Relaxed surfaces of In3Ge3Li2 (P63cm)

Miller indices refer to the conventional cell with roughly a = 7.6 Å, c = 7.2 Å. A slab's termination, or an adsorbate's site, needn't be the most stable one. Unless it was free, the lattice is the bulk crystal's, which may come from another functional.

A (0001) slab (12 Ge, 12 In and 8 Li atoms), relaxed in PBEsol with the first 16 atoms held:
32
Lattice="7.5838 0 0 -3.7919 6.5678 0 0 0 27.1896" pbc="T T F"
Li 3.792 2.189 10.762
Li 0 4.379 10.762
Ge 4.994 0 11.953
Ge 1.295 2.243 11.953
Ge -2.497 4.325 11.953
In 2.403 0 12.835
In -1.202 2.081 12.835
In 2.59 4.486 12.835
Li 3.792 2.189 14.355
Li 0 4.379 14.355
Ge 2.59 0 15.545
Ge -1.295 2.243 15.545
Ge 2.497 4.325 15.545
In 5.18 0 16.427
In 1.202 2.081 16.427
In -2.59 4.486 16.427
Li 3.792 2.189 7.44
Li 0 4.379 7.44
Ge 2.622 0 8.33
Ge -1.311 2.271 8.33
Ge 2.481 4.297 8.33
In 5.273 0 9.231
In 1.155 2.001 9.231
In -2.636 4.566 9.231
Li 3.792 2.189 17.711
Li 0 4.379 17.711
Ge 5.004 0 19.21
Ge 1.29 2.234 19.21
Ge -2.502 4.334 19.21
In 2.462 0 19.623
In -1.231 2.132 19.623
In 2.561 4.436 19.623

A (0001) slab (24 Ge, 24 In and 16 Li atoms), relaxed in PBEsol with the first 28 atoms held:
64
Lattice="7.5838 0 0 0 13.1355 0 0 0 28.7093" pbc="T T F"
Ge 4.994 0 11.953
Ge 1.295 2.243 11.953
Ge 5.087 4.325 11.953
Ge 1.202 6.568 11.953
Ge 5.087 8.811 11.953
Ge 1.295 10.892 11.953
In 2.403 0 12.835
In 6.382 2.081 12.835
In 2.59 4.486 12.835
In 6.195 6.568 12.835
In 2.59 8.649 12.835
In 6.382 11.054 12.835
Li 3.792 2.189 14.355
Li 0 4.379 14.355
Li 0 8.757 14.355
Li 3.792 10.946 14.355
Ge 2.59 0 15.545
Ge 6.289 2.243 15.545
Ge 2.497 4.325 15.545
Ge 6.382 6.568 15.545
Ge 2.497 8.811 15.545
Ge 6.289 10.892 15.545
In 5.18 0 16.427
In 1.202 2.081 16.427
In 4.994 4.486 16.427
In 1.389 6.568 16.427
In 4.994 8.649 16.427
In 1.202 11.054 16.427
Li 7.364 4.307 7.54
Li 7.364 8.828 7.54
Ge 6.016 6.568 7.829
Ge 5.751 2.294 8.118
Ge 5.751 10.841 8.118
Ge 2.204 4.238 9.141
In 0.886 6.568 9.143
Ge 2.204 8.898 9.141
In 5.131 0 9.236
In 0.627 2.023 9.171
In 0.627 11.113 9.171
In 4.882 4.652 9.277
In 4.882 8.483 9.277
Ge 2.305 0 9.508
Li 3.814 2.25 10.6
Li 3.814 10.885 10.6
Li 7.512 4.368 10.952
Li 7.512 8.767 10.952
Li 3.782 2.141 17.572
Li 3.782 10.994 17.572
Li 7.557 4.38 17.712
Li 7.557 8.755 17.712
Ge 4.684 0 19.24
Ge 1.512 1.964 19.167
Ge 1.158 6.568 19.199
Ge 1.512 11.171 19.167
Ge 5.112 4.218 19.255
Ge 5.112 8.917 19.255
In 6.516 1.922 19.368
In 2.491 4.403 19.421
In 2.491 8.733 19.421
In 6.516 11.214 19.368
In 6.159 6.568 19.57
Li 3.901 2.199 20.61
Li 3.901 10.936 20.61
In 2.236 0 20.951

A (10-10) slab (12 Ge, 12 In and 8 Li atoms), relaxed in PBEsol:
32
Lattice="7.1846 0 0 0 7.5838 0 0 0 25.3939" pbc="T T F"
Ge 6.419 2.262 6.958
Ge 2.827 5.321 6.958
Li 4.727 0.149 7.451
Li 1.134 7.435 7.451
In 3.971 3.079 7.755
In 0.378 4.504 7.755
Ge 2.709 1.2 9.298
Ge 6.301 6.384 9.298
In 7.135 1.479 9.438
In 3.543 6.105 9.438
In 3.581 2.594 11.421
In 7.173 4.99 11.421
Li 1.469 0.034 11.542
Li 5.061 7.549 11.542
Ge 6.29 2.488 11.739
Ge 2.697 5.095 11.739
Ge 2.697 1.304 13.655
Ge 6.29 6.28 13.655
Li 1.469 3.826 13.852
Li 5.061 3.758 13.852
In 7.173 1.198 13.973
In 3.581 6.386 13.973
In 3.543 2.313 15.956
In 7.135 5.271 15.956
Ge 6.301 2.592 16.095
Ge 2.709 4.992 16.095
In 0.378 0.712 17.639
In 3.971 6.871 17.639
Li 1.134 3.643 17.943
Li 4.727 3.941 17.943
Ge 2.827 1.529 18.436
Ge 6.419 6.054 18.436

A (11-23) slab (36 Ge, 36 In and 24 Li atoms), relaxed in PBEsol with the first 34 atoms held:
96
Lattice="13.1355 0 0 6.5678 13.4546 0 0 0 27.8766" pbc="T T F"
Li 2.189 3.359 11.596
Li 10.946 3.359 11.596
In 13.136 5.639 12.607
Li 4.379 8.483 12.609
Li 8.757 8.483 12.609
In 4.486 5.481 12.707
In 8.649 5.481 12.707
Ge 10.892 10.213 12.924
Ge 15.379 10.213 12.924
Ge 6.568 10.135 12.973
In 8.649 11.78 12.978
In 17.622 11.78 12.978
In 13.136 11.622 13.078
Ge 13.136 2.978 13.245
Ge 4.325 2.899 13.294
Ge 8.811 2.899 13.294
Li 4.379 0.153 13.621
Li 8.757 0.153 13.621
In 6.568 2.433 14.632
Li 10.946 5.277 14.634
Li 15.325 5.277 14.634
In 2.081 2.275 14.732
In 11.054 2.275 14.732
Ge 4.325 7.007 14.948
Ge 8.811 7.007 14.948
Ge 13.136 6.929 14.998
In 11.054 8.574 15.003
In 15.217 8.574 15.003
In 6.568 8.416 15.103
Ge 8.811 13.148 15.319
Ge 17.46 13.148 15.319
Ge 13.136 13.227 15.269
Li 8.757 10.401 15.646
Li 17.514 10.401 15.646
Ge 13.136 0.361 7.447
Ge 13.136 2.807 8.533
Ge 4.433 3.083 8.527
Ge 8.703 3.083 8.527
Li 2.376 1.377 8.558
Li 10.76 1.377 8.558
Ge 8.818 9.414 8.831
Ge 17.454 9.414 8.831
In 8.062 11.956 8.949
In 18.209 11.956 8.949
In 10.995 4.409 9.059
In 15.276 4.409 9.059
In 6.568 4.236 9.554
Li 4.436 6.702 9.614
Li 8.7 6.702 9.614
Ge 13.136 10.61 10.337
In 6.568 9.058 10.415
Li 10.608 11.724 10.443
Li 15.663 11.724 10.443
In 10.853 8.849 10.519
In 15.418 8.849 10.519
In 4.529 1.589 10.832
In 8.606 1.589 10.832
Ge 13.136 13.135 10.751
Ge 2.262 0.11 11.012
Ge 10.873 0.11 11.012
In 13.136 1.52 10.97
Ge 10.958 6.205 11.138
Ge 15.314 6.205 11.138
Ge 6.568 6.352 11.254
Li 4.364 1.953 16.483
Li 8.771 1.953 16.483
In 6.568 12.762 16.719
In 11.057 12.496 16.842
In 15.214 12.496 16.842
Ge 2.267 3.904 16.996
Ge 10.869 3.904 16.996
In 4.61 5.369 17.026
In 8.525 5.369 17.026
Ge 6.568 3.57 17.088
In 13.136 5.293 17.182
Li 10.786 6.906 17.423
Li 15.485 6.906 17.423
Ge 6.568 10.047 17.402
Ge 10.903 9.856 17.45
Ge 15.368 9.856 17.45
In 13.136 8.438 17.919
In 1.917 1.668 18.393
In 11.219 1.668 18.393
In 4.5 8.698 18.407
In 8.636 8.698 18.407
In 6.568 1.266 18.623
Li 8.739 11.939 18.617
Li 17.533 11.939 18.617
Li 4.323 3.394 19.045
Li 8.812 3.394 19.045
Ge 4.17 0.4 19.239
Ge 8.965 0.4 19.239
Ge 13.136 0.16 19.376
Ge 3.98 6.367 19.602
In 6.568 6.353 19.61
Ge 9.156 6.367 19.602

A (10-13) slab (30 Ge, 30 In and 20 Li atoms), relaxed in PBEsol with the first 32 atoms held:
80
Lattice="7.5838 0 0 3.7919 20.9724 0 0 0 26.7751" pbc="T T F"
Ge 10.174 18.191 11.313
In 8.786 20.448 11.429
Ge 1.295 6.727 11.67
In 2.59 9.136 11.73
Li 7.584 13.669 11.695
Li 3.792 2.155 12.07
Ge 6.289 16.083 12.082
In 5.18 18.493 12.142
Ge 4.994 4.619 12.438
In 6.382 6.877 12.554
Li 7.584 0.098 12.82
Ge 10.081 14.128 12.795
In 8.786 16.537 12.855
Ge 1.295 2.512 13.207
Li 7.584 9.556 13.195
In 2.403 4.921 13.267
Ge 6.382 12.02 13.563
In 4.994 14.278 13.679
Ge 5.087 0.556 13.92
Li 3.792 7.499 13.945
In 6.382 2.966 13.98
Ge 2.497 9.913 14.332
Li 3.792 16.957 14.32
In 8.972 12.322 14.392
Ge 4.994 19.421 14.688
In 2.59 0.707 14.804
Ge 6.289 7.957 15.045
In 4.994 10.367 15.105
Li 7.584 14.9 15.07
Li 3.792 3.385 15.445
Ge 8.879 17.314 15.457
In 9.987 19.723 15.517
Ge 5.448 17.211 7.325
Li 3.984 15.017 8.041
In 10.605 17.821 8.507
Ge 9.19 20.316 8.464
Ge 2.203 3.696 8.638
In 6.663 19.139 8.61
Li 7.76 12.847 8.71
Li 3.437 1.359 8.807
Ge 5.607 6.785 8.929
Ge 9.206 15.669 9.35
In 6.511 15.76 9.373
In 7.833 5.308 9.571
Ge 5.317 13.227 9.63
Ge 6.039 1.48 9.697
Li 3.079 6.426 9.717
In 4.747 4.092 9.798
Li 3.9 20.217 9.756
Li 7.655 8.451 9.891
Ge 8.933 10.826 10.01
In 2.723 13.142 10.263
In 1.034 2.092 10.516
Ge 5.1 8.54 10.809
Ge 6.194 20.602 10.796
In 6.307 11.054 10.899
Li 3.837 15.747 11.121
Ge 2.57 5.941 15.927
Li 7.633 1.159 16.048
In 8.77 8.23 15.973
In 5.237 5.86 16.243
Ge 4.874 15.376 16.23
In 6.376 17.77 16.268
Ge 6.318 3.545 16.727
Li 3.962 8.427 16.897
In 1.282 3.95 17.026
In 5.744 12.956 16.997
Ge 8.462 13.173 16.993
In 9.912 15.435 17.231
In 2.121 10.818 17.314
Ge 2.517 1.637 17.404
Li 6.859 9.604 17.459
Li 3.877 17.782 17.531
In 5.085 1.444 17.791
Ge 4.69 10.783 17.949
Li 6.96 15.521 18.1
Ge 10.284 20.267 18.227
In 5.393 20.327 18.362
In 8.758 18.047 18.532
Ge 6.166 17.949 19.112
